Relaxed structures from a DFT study of the reaction O-SiH(NMe2)2* + OH → O-Si(NMe2)2(OH)* + H (ligand's substitution by a radical; following O-H* + SiH(NMe2)3 → O-SiH(NMe2)2* + HNMe2; the grafted Si is bonded to one O of the surface) on α-cristobalite SiO2(101) with 4.9 single silanols per nm²

They can include metastable forms and reference structures, such as a clean host or a free molecule. Learned potentials proposed many of the starting structures, and made any amorphous part.

A slab (C4H28N2O65Si33), relaxed in r2SCAN+rVV10 with the first 40 atoms held:
132
Lattice="12.8567 0 0 -2.0524 12.6918 0 0 0 25" pbc="T T F"
H 7.08 2.814 6
H 3.353 5.987 6
H -0.375 9.16 6
H 8.755 12.333 6
H 1.73 0.184 6.474
H 10.859 3.357 6.474
H 7.132 6.53 6.474
H 3.405 9.703 6.474
O 5.86 1.102 7.332
O 2.133 4.275 7.332
O 11.262 7.448 7.332
O 7.535 10.621 7.332
Si 6.589 2.542 7.355
Si 2.862 5.715 7.355
Si -0.866 8.888 7.355
Si 8.264 12.061 7.355
Si 2.254 0.295 7.843
O 9.267 0.518 7.774
Si 11.383 3.467 7.843
O 5.539 3.691 7.774
Si 7.656 6.64 7.843
O 1.812 6.864 7.774
Si 3.929 9.813 7.843
O 10.941 10.037 7.774
O 0 2.816 7.898
O 9.129 5.989 7.898
O 5.402 9.162 7.898
O 1.675 12.335 7.898
Si 5.232 0.017 8.345
O 2.383 1.84 8.29
Si 1.505 3.19 8.345
O 11.512 5.013 8.29
Si 10.634 6.363 8.345
O 7.785 8.186 8.29
Si 6.907 9.536 8.345
O 4.058 11.358 8.29
O 7.806 2.577 8.414
O 4.078 5.75 8.414
O 0.351 8.923 8.414
O 9.481 12.096 8.414
Si 9.109 1.722 8.848
O 10.409 2.678 8.862
Si 5.377 4.892 8.857
O 6.68 5.848 8.863
Si 1.645 8.065 8.851
O 2.955 9.014 8.866
Si 10.778 11.238 8.851
O -0.773 12.19 8.864
O 5.261 0.631 9.836
O 1.542 3.835 9.821
O 10.679 7.013 9.816
O 6.915 10.138 9.846
O 1.403 7.501 10.344
O 10.553 10.672 10.346
O 8.94 1.157 10.35
O 5.191 4.33 10.362
O 0.135 2.124 11.22
O 9.188 5.354 11.194
Si 9.995 6.757 11.246
Si 4.615 0.372 11.288
Si 0.886 3.558 11.262
Si 6.289 9.927 11.318
O 1.785 11.644 11.282
O 5.479 8.524 11.357
O 3.586 1.576 11.614
O -0.16 4.738 11.607
O 8.986 7.969 11.576
O 5.305 11.161 11.657
Si 9.436 1.396 11.873
Si 5.664 4.521 11.901
Si 1.905 7.656 11.873
Si 11.076 10.847 11.869
O 3.376 7.01 12.017
O -0.311 10.207 12.018
O 10.9 0.77 12.127
O 7.147 3.926 12.13
O 9.554 2.965 12.239
Si 8.691 4.324 12.348
O 5.756 6.081 12.316
O 2.044 9.204 12.323
O -1.646 12.405 12.277
O 5.78 0.416 12.41
Si 12.455 1.106 12.369
O 2.048 3.583 12.388
O 11.147 6.739 12.38
Si 4.882 7.437 12.401
O 7.461 9.922 12.435
Si 1.213 10.595 12.385
Si -0.399 5.866 12.745
O 8.379 0.648 12.83
Si 3.359 2.706 12.751
O 4.634 3.698 12.842
O 0.877 6.855 12.835
Si 8.789 9.054 12.765
O 10.045 10.07 12.842
Si 5.086 12.308 12.781
O -0.173 1.811 13.824
O 8.913 5.038 13.8
O 1.36 11.279 13.847
O 4.843 8.039 13.909
H 9.818 5.004 14.143
H 0.733 1.772 14.162
O 3.006 1.982 14.169
O -0.759 5.143 14.16
H 8.662 7.323 14.171
O 8.569 8.284 14.175
O 4.936 11.66 14.229
H 3.344 1.088 14.302
H -0.426 4.248 14.292
H 5.564 8.553 14.316
H 1.926 10.781 14.478
H 3.455 9.128 14.741
H 5.594 0.82 15.301
O 3.226 9.897 15.291
H 7.251 11.326 15.449
Si 4.522 10.878 15.586
H 7.939 9.793 15.997
N 5.839 9.869 16.016
C 7.142 10.517 16.173
C 5.452 0.593 16.358
H 4.372 0.517 16.557
H 6.424 7.944 16.624
N 4.106 12.07 16.718
H 4.697 8.287 16.808
H 5.833 1.444 16.934
C 5.695 8.715 16.896
H 7.265 10.936 17.181
H 5.871 8.975 17.949
C 3.996 11.744 18.127
H 4.571 10.846 18.358
H 2.956 11.57 18.434
H 4.394 12.562 18.739

A slab (C4H28N2O65Si33), relaxed in r2SCAN+rVV10 with the first 40 atoms held:
132
Lattice="12.8567 0 0 -2.0524 12.6918 0 0 0 25" pbc="T T F"
H 7.08 2.814 6
H 3.353 5.987 6
H -0.375 9.16 6
H 8.755 12.333 6
H 1.73 0.184 6.474
H 10.859 3.357 6.474
H 7.132 6.53 6.474
H 3.405 9.703 6.474
O 5.86 1.102 7.332
O 2.133 4.275 7.332
O 11.262 7.448 7.332
O 7.535 10.621 7.332
Si 6.589 2.542 7.355
Si 2.862 5.715 7.355
Si -0.866 8.888 7.355
Si 8.264 12.061 7.355
Si 2.254 0.295 7.843
O 9.267 0.518 7.774
Si 11.383 3.467 7.843
O 5.539 3.691 7.774
Si 7.656 6.64 7.843
O 1.812 6.864 7.774
Si 3.929 9.813 7.843
O 10.941 10.037 7.774
O 0 2.816 7.898
O 9.129 5.989 7.898
O 5.402 9.162 7.898
O 1.675 12.335 7.898
Si 5.232 0.017 8.345
O 2.383 1.84 8.29
Si 1.505 3.19 8.345
O 11.512 5.013 8.29
Si 10.634 6.363 8.345
O 7.785 8.186 8.29
Si 6.907 9.536 8.345
O 4.058 11.358 8.29
O 7.806 2.577 8.414
O 4.078 5.75 8.414
O 0.351 8.923 8.414
O 9.481 12.096 8.414
Si 9.109 1.723 8.848
O 10.409 2.678 8.862
Si 5.377 4.892 8.857
O 6.68 5.847 8.863
Si 1.645 8.065 8.851
O 2.954 9.014 8.866
Si 10.778 11.238 8.85
O -0.773 12.19 8.865
O 5.266 0.636 9.832
O 1.545 3.832 9.823
O 10.689 7.011 9.815
O 6.903 10.132 9.852
O 1.401 7.499 10.343
O 10.546 10.672 10.343
O 8.943 1.16 10.352
O 5.191 4.33 10.362
O 0.141 2.119 11.221
O 9.194 5.351 11.188
Si 10.003 6.753 11.242
Si 4.62 0.369 11.283
Si 0.893 3.552 11.266
Si 6.299 9.918 11.334
O 1.801 11.635 11.267
O 5.486 8.519 11.385
O 3.584 1.565 11.613
O -0.153 4.731 11.613
O 8.994 7.966 11.562
O 5.317 11.15 11.697
Si 9.444 1.401 11.873
Si 5.666 4.517 11.902
Si 1.912 7.65 11.869
Si 11.082 10.841 11.861
O 3.38 7.001 12.003
O -0.303 10.201 11.987
O 10.905 0.769 12.127
O 7.152 3.922 12.121
O 9.563 2.969 12.241
Si 8.693 4.325 12.343
O 5.757 6.072 12.328
O 2.05 9.199 12.32
O -1.64 12.398 12.275
O 5.786 0.417 12.402
Si 12.462 1.1 12.369
O 2.054 3.572 12.393
O 11.153 6.733 12.379
Si 4.881 7.429 12.423
O 7.483 9.914 12.437
Si 1.217 10.589 12.367
Si -0.392 5.863 12.747
O 8.385 0.659 12.835
Si 3.366 2.694 12.753
O 4.64 3.686 12.84
O 0.884 6.853 12.835
Si 8.809 9.041 12.763
O 10.064 10.059 12.843
Si 5.091 12.322 12.791
O -0.166 1.799 13.826
O 8.905 5.044 13.796
O 1.344 11.281 13.828
O 4.82 8.008 13.931
H 9.811 5.024 14.137
H 8.638 7.288 14.134
H 0.741 1.761 14.162
O 3.021 1.966 14.171
O -0.753 5.144 14.165
O 8.625 8.253 14.167
H 3.356 1.068 14.29
H -0.42 4.248 14.296
O 4.939 11.724 14.266
H 5.489 8.578 14.39
H 1.901 10.785 14.463
H 3.439 9.073 14.737
H 7.298 11.124 15.07
O 3.205 9.866 15.252
Si 4.501 10.835 15.541
N 5.853 9.774 15.809
H 7.95 9.727 15.931
C 7.147 10.462 15.923
H 7.138 0.853 16.004
H 6.492 8.038 16.806
H 4.741 8.284 16.809
H 7.208 11.057 16.846
N 4.021 11.902 16.765
C 6.544 0.578 16.876
H 5.699 1.274 16.943
C 5.703 8.79 16.887
H 7.164 0.718 17.771
H 2.875 10.452 17.763
H 5.778 9.252 17.881
C 3.225 11.475 17.901
H 2.344 12.118 18.017
H 3.798 11.523 18.836

A slab (C4H28N2O65Si33), relaxed in r2SCAN+rVV10 with the first 40 atoms held:
132
Lattice="12.8567 0 0 -2.0524 12.6918 0 0 0 25" pbc="T T F"
H 7.08 2.814 6
H 3.353 5.987 6
H -0.375 9.16 6
H 8.755 12.333 6
H 1.73 0.184 6.474
H 10.859 3.357 6.474
H 7.132 6.53 6.474
H 3.405 9.703 6.474
O 5.86 1.102 7.332
O 2.133 4.275 7.332
O 11.262 7.448 7.332
O 7.535 10.621 7.332
Si 6.589 2.542 7.355
Si 2.862 5.715 7.355
Si -0.866 8.888 7.355
Si 8.264 12.061 7.355
Si 2.254 0.295 7.843
O 9.267 0.518 7.774
Si 11.383 3.467 7.843
O 5.539 3.691 7.774
Si 7.656 6.64 7.843
O 1.812 6.864 7.774
Si 3.929 9.813 7.843
O 10.941 10.037 7.774
O 0 2.816 7.898
O 9.129 5.989 7.898
O 5.402 9.162 7.898
O 1.675 12.335 7.898
Si 5.232 0.017 8.345
O 2.383 1.84 8.29
Si 1.505 3.19 8.345
O 11.512 5.013 8.29
Si 10.634 6.363 8.345
O 7.785 8.186 8.29
Si 6.907 9.536 8.345
O 4.058 11.358 8.29
O 7.806 2.577 8.414
O 4.078 5.75 8.414
O 0.351 8.923 8.414
O 9.481 12.096 8.414
Si 9.109 1.723 8.848
O 10.409 2.678 8.862
Si 5.377 4.892 8.857
O 6.68 5.847 8.863
Si 1.645 8.065 8.851
O 2.954 9.014 8.866
Si 10.778 11.237 8.85
O -0.773 12.19 8.865
O 5.264 0.637 9.832
O 1.545 3.832 9.823
O 10.69 7.012 9.814
O 6.902 10.134 9.851
O 1.402 7.498 10.343
O 10.547 10.671 10.343
O 8.943 1.159 10.352
O 5.191 4.33 10.362
O 0.143 2.118 11.222
O 9.197 5.349 11.186
Si 10.004 6.753 11.241
Si 4.619 0.37 11.283
Si 0.893 3.553 11.266
Si 6.299 9.918 11.334
O 1.802 11.637 11.271
O 5.488 8.518 11.384
O 3.583 1.565 11.614
O -0.154 4.73 11.614
O 8.994 7.964 11.561
O 5.317 11.15 11.7
Si 9.445 1.399 11.873
Si 5.668 4.517 11.901
Si 1.914 7.649 11.868
Si 11.083 10.839 11.862
O 3.383 7.001 12.003
O -0.301 10.201 11.989
O 10.906 0.768 12.126
O 7.154 3.922 12.119
O 9.565 2.968 12.241
Si 8.695 4.324 12.341
O 5.759 6.072 12.327
O 2.053 9.198 12.319
O -1.639 12.397 12.276
O 5.788 0.423 12.398
Si 12.463 1.098 12.369
O 2.055 3.575 12.393
O 11.154 6.734 12.378
Si 4.883 7.428 12.422
O 7.485 9.915 12.436
Si 1.219 10.588 12.369
Si -0.392 5.864 12.747
O 8.389 0.657 12.837
Si 3.366 2.697 12.753
O 4.642 3.686 12.84
O 0.885 6.852 12.834
Si 8.81 9.039 12.762
O 10.065 10.056 12.842
Si 5.09 12.324 12.792
O -0.165 1.797 13.827
O 8.908 5.045 13.793
O 1.348 11.277 13.831
O 4.825 8.01 13.931
H 9.813 5.024 14.136
H 8.639 7.285 14.131
H 0.743 1.76 14.162
O 3.02 1.97 14.172
O -0.752 5.146 14.165
O 8.623 8.25 14.165
H 3.358 1.075 14.294
H -0.419 4.251 14.297
O 4.929 11.732 14.267
H 5.495 8.582 14.385
H 1.905 10.779 14.466
H 3.448 9.07 14.742
H 7.296 11.137 15.033
O 3.212 9.861 15.259
Si 4.504 10.837 15.542
N 5.866 9.785 15.798
H 7.965 9.755 15.906
C 7.155 10.484 15.895
H 7.132 0.855 16.011
H 6.531 8.059 16.795
H 4.777 8.287 16.81
H 7.22 11.091 16.809
N 4.027 11.897 16.772
C 6.55 0.573 16.887
C 5.735 8.803 16.88
H 5.705 1.268 16.97
H 7.179 0.708 17.776
H 2.901 10.436 17.776
H 5.811 9.268 17.873
C 3.246 11.461 17.915
H 2.363 12.097 18.045
H 3.829 11.509 18.844

A slab (C4H28N2O65Si33), relaxed in r2SCAN+rVV10 with the first 40 atoms held:
132
Lattice="12.8567 0 0 -2.0524 12.6918 0 0 0 25" pbc="T T F"
H 7.08 2.814 6
H 3.353 5.987 6
H -0.375 9.16 6
H 8.755 12.333 6
H 1.73 0.184 6.474
H 10.859 3.357 6.474
H 7.132 6.53 6.474
H 3.405 9.703 6.474
O 5.86 1.102 7.332
O 2.133 4.275 7.332
O 11.262 7.448 7.332
O 7.535 10.621 7.332
Si 6.589 2.542 7.355
Si 2.862 5.715 7.355
Si -0.866 8.888 7.355
Si 8.264 12.061 7.355
Si 2.254 0.294 7.843
O 9.266 0.518 7.774
Si 11.383 3.467 7.843
O 5.539 3.691 7.774
Si 7.656 6.64 7.843
O 1.812 6.864 7.774
Si 3.929 9.813 7.843
O 10.942 10.037 7.774
O 0 2.816 7.898
O 9.129 5.989 7.898
O 5.402 9.162 7.898
O 1.675 12.335 7.898
Si 5.232 0.017 8.345
O 2.383 1.84 8.29
Si 1.505 3.19 8.345
O 11.512 5.013 8.29
Si 10.634 6.363 8.345
O 7.785 8.186 8.29
Si 6.907 9.536 8.345
O 4.058 11.358 8.29
O 7.806 2.577 8.414
O 4.078 5.75 8.414
O 0.351 8.923 8.414
O 9.48 12.096 8.414
Si 9.107 1.721 8.849
O 10.408 2.677 8.863
Si 5.376 4.889 8.857
O 6.678 5.845 8.865
Si 1.65 8.069 8.862
O 2.958 9.016 8.863
Si 10.777 11.239 8.851
O -0.775 12.191 8.864
O 5.28 0.648 9.825
O 1.527 3.84 9.819
O 10.651 7.003 9.824
O 6.928 10.146 9.835
O 10.549 10.678 10.348
O 8.928 1.156 10.351
O 5.181 4.298 10.352
O 1.445 7.562 10.386
O 0.053 2.184 11.226
O 9.136 5.383 11.232
O 1.76 11.655 11.211
Si 4.591 0.382 11.254
Si 0.849 3.595 11.255
Si 9.959 6.78 11.258
O 5.465 8.535 11.331
Si 6.261 9.945 11.287
O 3.558 1.592 11.546
O -0.157 4.811 11.59
O 8.967 8.007 11.588
O 5.271 11.192 11.557
Si 9.388 1.4 11.883
Si 5.623 4.506 11.899
Si 1.895 7.753 11.935
Si 11.043 10.889 11.875
O -0.343 10.268 12.064
O 10.851 0.785 12.165
O 9.507 2.971 12.239
O 7.105 3.924 12.169
O 3.36 7.125 12.163
O 5.707 6.072 12.263
O -1.686 12.456 12.254
O 5.729 0.401 12.405
Si 12.404 1.148 12.374
O 2.012 3.589 12.379
Si 8.649 4.332 12.373
O 11.11 6.765 12.395
Si 4.912 7.469 12.428
O 1.999 9.301 12.403
O 7.424 9.981 12.409
Si 1.178 10.698 12.396
Si 3.314 2.686 12.714
Si -0.414 5.919 12.745
Si 5.043 12.281 12.73
O 8.316 0.648 12.828
O 4.587 3.681 12.84
Si 8.742 9.111 12.758
O 10.008 10.114 12.847
O 0.836 6.937 12.855
O -0.203 1.844 13.831
O 8.888 5.011 13.839
O 1.266 11.544 13.775
O 5.08 8.054 13.928
H 3.077 0.911 14.032
H 0.715 1.82 14.14
O 2.948 1.875 14.085
O 4.894 11.482 14.115
H 9.804 4.998 14.151
O -0.756 5.167 14.151
H 5.949 8.352 14.222
O 8.435 8.368 14.17
H -0.427 4.267 14.259
H 8.685 7.441 14.251
H 1.971 11.424 14.491
H 6.438 2.223 14.821
H 3.386 9.313 14.988
H 5.009 1.274 15.237
C 5.934 1.686 15.637
H 1.726 9.445 15.598
Si 4.554 11.72 15.688
H 8.594 1.672 15.849
C 2.769 9.707 15.795
N 2.903 11.175 15.878
N 6.776 0.638 16.195
H 5.666 2.419 16.406
O 5.623 10.752 16.457
C 8.055 1.157 16.657
H 3.075 9.222 16.73
H 1.037 11.478 16.785
H 8.688 0.351 17.024
C 2.09 11.705 16.974
H 4.257 0.093 17.05
H 5.541 10.655 17.406
H 7.901 1.877 17.468
H 2.36 11.26 17.941
